Relaxed structures from a DFT study of Mg on Ga's site at the As core of the Lomer edge dislocation in GaAs (F-43m)

They can include metastable forms and reference structures, such as a clean host or a free molecule. Learned potentials proposed many of the starting structures, and made any amorphous part.

The defect in the dipole's cell (As280Ga279Mg, charge -1), relaxed in r2SCAN:
560
Lattice="19.9079 -20.1493 -2.0116 19.9108 20.1493 1.9971 0 0 16.0337" pbc="T T T"
Ga 19.948 -18.01 -0.002
As 22.054 -16.594 0.007
As 18.054 -16.539 0.009
Ga 20.429 -12.283 -0.001
Ga 24.417 -12.284 -0.016
Ga 16.555 -12.143 -0.015
Ga 12.639 -11.978 -0.008
As 26.505 -10.883 -0.012
As 18.538 -10.753 -0.018
As 22.44 -10.815 -0.02
As 10.62 -10.675 -0.005
As 14.644 -10.678 -0.009
Ga 8.635 -6.676 -0.003
Ga 12.598 -6.672 -0.005
Ga 16.489 -6.552 0.001
Ga 20.368 -6.483 -0.016
Ga 24.39 -6.454 -0.002
Ga 28.473 -6.374 -0.01
Ga 32.586 -6.377 -0.012
As 10.614 -5.36 -0.003
As 6.728 -5.227 -0.003
As 14.496 -5.213 0
As 18.356 -5.036 -0.006
As 22.318 -5.027 -0.007
As 26.367 -4.962 -0.004
As 34.696 -4.975 -0.013
As 30.53 -4.851 -0.011
Ga 9.394 -1.236 -0.005
Ga 11.828 -1.234 -0.004
Ga 5.548 -0.825 -0.003
Ga 15.675 -0.821 -0.007
Ga 1.538 -0.742 0
Ga 19.691 -0.744 -0.008
Ga 23.73 -0.699 -0.009
Ga 37.326 -0.696 -0.013
Ga 27.825 -0.618 -0.01
Ga 33.239 -0.617 -0.013
As 19.552 -19.415 2
Ga 18.289 -15.103 1.999
Ga 22.25 -15.149 1.998
As 20.324 -13.678 2.014
As 24.338 -13.738 1.993
As 16.479 -13.519 1.995
Ga 18.53 -9.369 1.988
Ga 22.45 -9.376 1.986
Ga 26.495 -9.394 1.992
Ga 30.522 -9.401 1.992
Ga 10.621 -9.333 1.999
Ga 14.632 -9.334 1.996
As 8.61 -8.02 2
As 12.628 -8.016 1.999
As 16.58 -7.931 1.998
As 20.469 -7.901 1.994
As 24.46 -7.928 1.993
As 28.51 -7.874 1.993
Ga 10.614 -4.027 2.001
Ga 6.845 -3.866 2
Ga 14.382 -3.856 2.003
Ga 18.16 -3.626 1.997
Ga 22.13 -3.597 1.996
Ga 26.228 -3.513 1.998
Ga 34.833 -3.519 1.992
Ga 30.533 -3.358 1.993
As 8.789 -2.511 2
As 12.435 -2.506 2.002
As 5.119 -2.219 2.002
As 16.11 -2.211 1.998
As 20.048 -2.147 1.998
As 24.06 -2.117 1.996
As 36.992 -2.119 1.99
As 28.231 -2.018 1.996
As 32.83 -2.022 1.991
Ga 8.173 1.911 2.001
Ga 13.043 1.914 1.998
Ga 4.057 2.079 2.013
Ga 17.177 2.099 1.996
Ga 21.192 2.145 1.996
Ga 25.131 2.206 1.996
Ga 35.915 2.192 1.999
Ga 28.793 2.686 1.993
Ga 32.261 2.682 1.991
As 10.613 3.108 2
As 6.234 3.468 2
As 14.99 3.468 1.998
As 19.097 3.584 1.997
As 23.069 3.636 1.996
As 26.769 3.935 1.994
As 34.283 3.93 1.989
As 30.527 4.28 1.993
Ga 8.593 7.72 1.999
Ga 12.63 7.719 1.999
Ga 16.709 7.865 1.998
Ga 20.703 7.898 1.996
Ga 24.599 8.007 1.995
Ga 28.516 8.171 1.993
As 10.615 9.244 2
As 14.63 9.265 1.999
As 18.689 9.335 1.998
As 22.611 9.394 1.995
As 26.506 9.469 1.994
Ga 24.645 13.583 1.995
Ga 16.767 13.68 1.999
Ga 20.774 13.672 1.997
As 18.825 15.12 1.997
As 22.787 15.108 1.996
Ga 19.946 -18.01 4.002
As 22.041 -16.574 4.001
As 18.068 -16.52 4.002
Ga 20.438 -12.256 4.002
Ga 24.422 -12.287 4
Ga 16.552 -12.145 4.003
Ga 12.639 -11.979 4.004
As 26.505 -10.884 3.998
As 18.534 -10.752 4.002
As 22.449 -10.811 4
As 10.621 -10.675 4.004
As 14.644 -10.678 4.003
Ga 8.637 -6.678 4.004
Ga 12.601 -6.674 4.003
Ga 16.498 -6.566 4.002
Ga 20.367 -6.483 4
Ga 24.376 -6.472 3.999
Ga 28.468 -6.378 3.997
Ga 32.582 -6.379 3.996
As 10.617 -5.361 4.004
As 6.73 -5.23 4.003
As 14.505 -5.221 4.003
As 18.356 -5.038 4.001
As 22.317 -5.028 4
As 26.357 -4.974 3.998
As 34.694 -4.977 3.995
As 30.526 -4.854 3.996
Ga 9.393 -1.235 4.004
Ga 11.827 -1.231 4.004
Ga 1.538 -0.751 4.01
Ga 5.552 -0.834 4.01
Ga 15.675 -0.819 4.002
Ga 19.691 -0.742 4.001
Ga 23.729 -0.698 3.999
Ga 37.323 -0.703 3.996
Ga 27.826 -0.615 3.998
Ga 33.232 -0.622 3.998
As 7.742 0.528 4.006
As 13.478 0.534 4.002
As 3.678 0.677 4.014
As 17.553 0.697 4.001
As 21.586 0.746 4
As 25.625 0.818 4
As 35.421 0.807 4
As 31.769 1.343 3.996
As 29.282 1.351 3.998
Ga 10.609 4.635 4.004
Ga 6.392 4.91 4.005
Ga 14.827 4.911 4.002
Ga 18.883 5.007 4.001
Ga 22.852 5.053 4
Ga 26.683 5.308 3.998
Ga 34.378 5.304 3.993
Ga 30.532 5.58 3.997
As 8.575 6.214 4.004
As 12.648 6.214 4.003
As 16.794 6.411 4.002
As 20.814 6.475 4.001
As 24.666 6.63 3.999
As 28.52 6.837 3.998
As 32.542 6.837 3.995
Ga 14.641 10.755 4.003
Ga 18.688 10.78 4.002
Ga 22.613 10.787 3.999
Ga 26.519 10.814 3.998
As 16.678 12.218 4.002
As 20.671 12.246 4
As 24.566 12.213 3.998
As 12.63 12.274 4.003
Ga 22.981 16.521 4
Ga 19.012 16.552 4.002
As 21.093 17.996 4
As 19.553 -19.415 6.003
Ga 18.289 -15.102 6.005
Ga 22.249 -15.148 6.005
As 20.323 -13.676 5.989
As 24.338 -13.738 6.006
As 16.479 -13.518 6.011
Ga 18.53 -9.369 6.016
Ga 22.45 -9.377 6.014
Ga 26.495 -9.395 6.004
Ga 30.522 -9.401 6.001
Ga 10.621 -9.332 6.009
Ga 14.632 -9.334 6.01
As 8.61 -8.019 6.009
As 12.628 -8.016 6.008
As 16.581 -7.931 6.007
As 20.469 -7.901 6.007
As 24.46 -7.928 6.004
As 28.51 -7.874 6.002
Ga 10.615 -4.028 6.007
Ga 6.848 -3.873 6.008
Ga 14.382 -3.856 6.003
Ga 18.16 -3.626 6.005
Ga 22.13 -3.598 6.004
Ga 26.228 -3.513 5.998
Ga 34.831 -3.522 6
Ga 30.531 -3.361 6
As 8.789 -2.513 6.007
As 12.436 -2.506 6.006
As 5.123 -2.231 6.01
As 16.11 -2.211 6.005
As 20.048 -2.147 6.004
As 24.06 -2.117 6.002
As 36.991 -2.124 5.999
As 28.23 -2.019 6
As 32.826 -2.027 5.999
Ga 8.173 1.909 6.01
Ga 13.044 1.913 6.007
Ga 4.048 2.09 6.012
Ga 17.177 2.099 6.005
Ga 21.192 2.145 6.005
Ga 25.132 2.206 6.004
Ga 35.92 2.201 5.999
Ga 28.795 2.687 6.002
Ga 32.261 2.681 6.001
As 10.611 3.108 6.008
As 6.233 3.466 6.01
As 14.99 3.468 6.007
As 19.097 3.584 6.006
As 23.069 3.636 6.005
As 26.77 3.935 6.003
As 34.283 3.932 6
As 30.53 4.28 6.002
Ga 8.592 7.719 6.009
Ga 12.629 7.719 6.008
Ga 16.709 7.865 6.006
Ga 20.703 7.898 6.005
Ga 24.599 8.008 6.003
Ga 28.516 8.171 6.002
As 10.613 9.243 6.008
As 14.629 9.265 6.007
As 18.688 9.335 6.006
As 22.611 9.394 6.004
As 26.507 9.469 6.003
Ga 24.646 13.581 6.002
Ga 16.765 13.679 6.007
Ga 20.774 13.67 6.005
As 18.824 15.118 6.005
As 22.787 15.105 6.003
Ga 19.948 -18.009 8.005
As 22.055 -16.595 7.993
As 18.053 -16.54 7.993
Ga 20.428 -12.283 8.005
Ga 24.416 -12.283 8.015
Ga 16.555 -12.143 8.021
Ga 12.639 -11.977 8.015
As 26.504 -10.883 8.008
As 18.537 -10.751 8.023
As 22.439 -10.815 8.02
As 10.62 -10.674 8.013
As 14.644 -10.678 8.014
Ga 8.636 -6.677 8.014
Ga 12.598 -6.673 8.011
Ga 16.489 -6.552 8.003
Ga 20.368 -6.483 8.017
Ga 24.389 -6.454 7.999
Ga 28.473 -6.375 8.005
Ga 32.585 -6.378 8.004
As 10.615 -5.36 8.012
As 6.729 -5.229 8.015
As 14.497 -5.213 8.006
As 18.356 -5.036 8.008
As 22.318 -5.027 8.006
As 26.366 -4.963 8
As 34.695 -4.976 8.005
As 30.529 -4.852 8.005
Ga 9.395 -1.238 8.012
Ga 11.829 -1.235 8.012
Ga 1.538 -0.752 8.014
Ga 5.554 -0.836 8.01
Ga 15.675 -0.821 8.01
Ga 19.691 -0.744 8.01
Ga 23.73 -0.699 8.007
Ga 37.323 -0.703 8.001
Ga 27.824 -0.619 8.006
Ga 33.231 -0.624 8.002
As 7.744 0.527 8.014
As 13.478 0.532 8.011
As 3.679 0.675 8.009
As 17.553 0.695 8.009
As 21.586 0.744 8.008
As 25.625 0.817 8.008
As 35.42 0.806 7.997
As 29.282 1.348 8.005
As 31.768 1.343 8.005
Ga 10.609 4.635 8.013
Ga 6.391 4.91 8.015
Ga 14.827 4.911 8.011
Ga 18.883 5.007 8.01
Ga 22.852 5.053 8.009
Ga 26.683 5.308 8.007
Ga 34.379 5.304 8.008
Ga 30.532 5.58 8.006
As 8.575 6.214 8.014
As 12.648 6.214 8.012
As 16.794 6.411 8.011
As 20.814 6.475 8.009
As 24.666 6.63 8.007
As 28.52 6.837 8.007
As 32.542 6.837 8.006
Ga 14.641 10.755 8.012
Ga 18.688 10.78 8.01
Ga 22.613 10.788 8.008
Ga 26.519 10.815 8.007
As 16.678 12.218 8.011
As 20.672 12.247 8.009
As 24.566 12.213 8.007
As 12.63 12.274 8.012
Ga 19.012 16.548 8.01
Ga 22.982 16.515 8.009
As 21.093 17.99 8.009
As 20.298 -13.733 9.945
As 19.553 -19.405 10.015
Ga 22.228 -15.153 9.981
Ga 18.291 -15.116 9.982
As 24.328 -13.732 10.02
As 16.484 -13.519 10.025
Ga 18.507 -9.353 10.038
Ga 26.504 -9.388 10.011
Ga 10.618 -9.331 10.017
Ga 14.63 -9.33 10.019
Ga 22.486 -9.349 10.024
As 8.608 -8.018 10.018
As 12.624 -8.014 10.015
As 16.568 -7.911 10.002
As 20.471 -7.906 10.014
As 24.483 -7.902 9.995
As 28.518 -7.87 10.009
Ga 10.615 -4.028 10.017
Ga 6.845 -3.866 10.018
Ga 14.384 -3.859 10.016
Ga 18.16 -3.628 10.014
Ga 22.133 -3.599 10.012
Ga 26.227 -3.516 10.01
Ga 34.833 -3.519 10.008
Ga 30.534 -3.358 10.009
As 8.789 -2.512 10.017
As 12.437 -2.509 10.017
As 5.12 -2.22 10.02
As 16.11 -2.212 10.014
As 20.049 -2.149 10.013
As 24.06 -2.117 10.011
As 36.993 -2.119 10.008
As 28.23 -2.02 10.01
As 32.831 -2.023 10.009
Ga 8.174 1.911 10.019
Ga 13.044 1.913 10.015
Ga 4.058 2.078 10.009
Ga 17.177 2.098 10.014
Ga 21.192 2.144 10.013
Ga 25.131 2.205 10.012
Ga 35.915 2.191 9.997
Ga 28.793 2.685 10.01
Ga 32.261 2.682 10.01
As 10.613 3.108 10.017
As 6.235 3.467 10.02
As 14.99 3.467 10.015
As 19.097 3.583 10.014
As 23.069 3.636 10.013
As 26.769 3.934 10.01
As 34.283 3.93 10.012
As 30.527 4.279 10.009
Ga 8.592 7.721 10.019
Ga 12.63 7.719 10.017
Ga 16.709 7.865 10.015
Ga 20.703 7.898 10.013
Ga 24.599 8.008 10.012
Ga 28.516 8.171 10.011
As 10.614 9.244 10.017
As 14.63 9.265 10.016
As 18.689 9.335 10.015
As 22.611 9.394 10.012
As 26.506 9.469 10.012
Ga 24.646 13.582 10.012
Ga 16.766 13.679 10.015
Ga 20.774 13.67 10.014
As 18.824 15.118 10.015
As 22.787 15.106 10.014
Ga 19.947 -17.995 12.018
As 22.035 -16.557 12.016
As 18.069 -16.508 12.017
Mg 20.495 -12.275 12.019
Ga 24.447 -12.244 12.016
Ga 16.558 -12.108 12.02
Ga 12.623 -11.976 12.02
As 26.545 -10.878 12.015
As 10.608 -10.672 12.021
As 14.623 -10.68 12.02
As 18.512 -10.72 12.019
As 22.536 -10.74 12.017
Ga 8.635 -6.676 12.022
Ga 12.599 -6.673 12.02
Ga 16.494 -6.562 12.019
Ga 20.37 -6.486 12.017
Ga 24.385 -6.465 12.015
Ga 28.473 -6.374 12.014
Ga 32.586 -6.377 12.013
As 10.615 -5.36 12.021
As 6.728 -5.227 12.022
As 14.501 -5.218 12.02
As 18.357 -5.039 12.018
As 22.319 -5.028 12.017
As 26.363 -4.968 12.015
As 34.697 -4.975 12.013
As 30.531 -4.851 12.014
Ga 9.394 -1.236 12.021
Ga 11.828 -1.235 12.021
Ga 5.548 -0.825 12.025
Ga 15.675 -0.822 12.019
Ga 1.538 -0.742 12.024
Ga 19.691 -0.745 12.017
Ga 23.73 -0.7 12.016
Ga 37.326 -0.696 12.011
Ga 27.825 -0.619 12.015
Ga 33.239 -0.617 12.013
As 7.743 0.529 12.023
As 13.478 0.533 12.019
As 3.674 0.691 12.025
As 17.553 0.695 12.018
As 21.586 0.744 12.017
As 25.625 0.817 12.017
As 35.428 0.816 12.012
As 29.282 1.348 12.014
As 31.769 1.343 12.014
Ga 10.608 4.636 12.021
Ga 6.382 4.92 12.024
Ga 14.828 4.91 12.019
Ga 18.884 5.007 12.018
Ga 22.852 5.052 12.017
Ga 26.681 5.307 12.015
Ga 34.383 5.312 12.015
Ga 30.53 5.579 12.013
As 8.576 6.215 12.023
As 12.65 6.214 12.021
As 16.795 6.411 12.019
As 20.814 6.475 12.018
As 24.665 6.63 12.016
As 28.518 6.836 12.015
As 32.538 6.836 12.014
Ga 10.621 10.75 12.021
Ga 14.644 10.756 12.02
Ga 18.689 10.781 12.019
Ga 22.613 10.788 12.017
Ga 26.517 10.815 12.016
As 16.68 12.219 12.02
As 20.672 12.247 12.018
As 24.565 12.214 12.016
As 12.635 12.275 12.02
Ga 22.982 16.521 12.017
Ga 19.013 16.552 12.018
As 21.093 17.996 12.018
As 19.553 -19.405 14.021
As 24.329 -13.732 14.012
As 16.484 -13.519 14.015
Ga 18.506 -9.353 14
Ga 26.505 -9.388 14.019
Ga 10.618 -9.33 14.026
Ga 14.63 -9.33 14.02
Ga 22.487 -9.348 14.01
As 8.607 -8.017 14.027
As 12.624 -8.014 14.025
As 16.567 -7.912 14.036
As 20.471 -7.906 14.021
As 24.484 -7.902 14.036
As 28.519 -7.87 14.02
Ga 10.614 -4.028 14.025
Ga 6.845 -3.866 14.026
Ga 14.383 -3.859 14.025
Ga 18.159 -3.628 14.021
Ga 22.133 -3.599 14.02
Ga 26.228 -3.516 14.02
Ga 34.835 -3.518 14.017
Ga 30.535 -3.357 14.018
As 8.789 -2.512 14.025
As 12.436 -2.508 14.026
As 5.119 -2.22 14.028
As 16.11 -2.212 14.023
As 20.048 -2.149 14.022
As 24.061 -2.117 14.021
As 36.993 -2.117 14.016
As 28.23 -2.019 14.019
As 32.832 -2.021 14.017
Ga 8.169 1.914 14.027
Ga 13.043 1.913 14.023
Ga 4.038 2.105 14.028
Ga 17.177 2.098 14.022
Ga 21.192 2.144 14.021
Ga 25.131 2.205 14.021
Ga 35.931 2.211 14.015
Ga 28.794 2.686 14.019
Ga 32.262 2.682 14.017
As 10.611 3.109 14.025
As 6.23 3.471 14.027
As 14.99 3.468 14.023
As 19.097 3.583 14.022
As 23.069 3.636 14.021
As 26.77 3.934 14.019
As 34.283 3.932 14.017
As 30.528 4.279 14.018
Ga 8.615 7.724 14.026
Ga 12.64 7.72 14.024
Ga 16.713 7.865 14.023
Ga 20.703 7.898 14.022
Ga 24.596 8.007 14.02
Ga 28.509 8.171 14.019
As 10.631 9.246 14.025
As 14.636 9.266 14.024
As 18.691 9.335 14.023
As 22.61 9.394 14.021
As 26.501 9.47 14.02
Ga 24.645 13.583 14.02
Ga 16.767 13.681 14.024
Ga 20.775 13.672 14.022
As 18.825 15.121 14.023
As 22.787 15.108 14.022
Ga 22.229 -15.154 14.051
Ga 18.29 -15.116 14.053
As 20.298 -13.733 14.09
As 7.743 0.529 16.03
As 13.478 0.533 16.028
As 3.674 0.691 16.032
As 17.553 0.695 16.026
As 21.586 0.744 16.025
As 25.625 0.817 16.025
As 35.428 0.816 16.018
As 29.282 1.348 16.023
As 31.769 1.343 16.021
Ga 10.609 4.636 16.029
Ga 6.383 4.92 16.03
Ga 14.828 4.911 16.028
Ga 18.884 5.007 16.026
Ga 22.852 5.052 16.025
Ga 26.681 5.307 16.023
Ga 34.382 5.311 16.019
Ga 30.53 5.579 16.022
As 8.577 6.215 16.029
As 12.65 6.214 16.028
As 16.795 6.411 16.027
As 20.814 6.475 16.026
As 24.665 6.63 16.024
As 28.518 6.836 16.023
As 32.538 6.836 16.02
Ga 10.621 10.75 16.03
Ga 14.645 10.756 16.028
Ga 18.689 10.781 16.027
Ga 22.613 10.788 16.025
Ga 26.517 10.815 16.024
As 16.68 12.22 16.028
As 20.672 12.248 16.026
As 24.565 12.214 16.024
As 12.635 12.276 16.029
Ga 22.98 16.522 16.026
Ga 19.013 16.554 16.027
As 21.093 17.999 16.026
